Relaxed structures: Au9In4 with Cu on 4 of 36 Au sites

The cell and atoms relaxed within their starting symmetry. The learned potential PET-MAD chose the sites of any additives.

The crystal (Au32Cu4In16), relaxed in r2SCAN:
{"group": "P-42m", "cell": {"a": 9.875, "c": 9.847}, "sites": [["Au", "2g", 0, 0, 0.1388], ["Au", "2h", 0.5, 0.5, 0.3553], ["Au", "4k", 0, 0.3593, 0.5], ["Au", "4n", 0.1533, 0.1533, 0.658], ["Au", "4n", 0.3148, 0.3148, 0.1785], ["Au", "4n", 0.317, 0.317, 0.4761], ["Au", "4n", 0.3908, 0.3908, 0.8951], ["Au", "8o", 0.0203, 0.3404, 0.1608], ["Cu", "4l", 0.1604, 0.5, 0], ["In", "4n", 0.1376, 0.1376, 0.353], ["In", "4n", 0.1915, 0.1915, 0.9589], ["In", "8o", 0.1925, 0.4624, 0.6921]]}
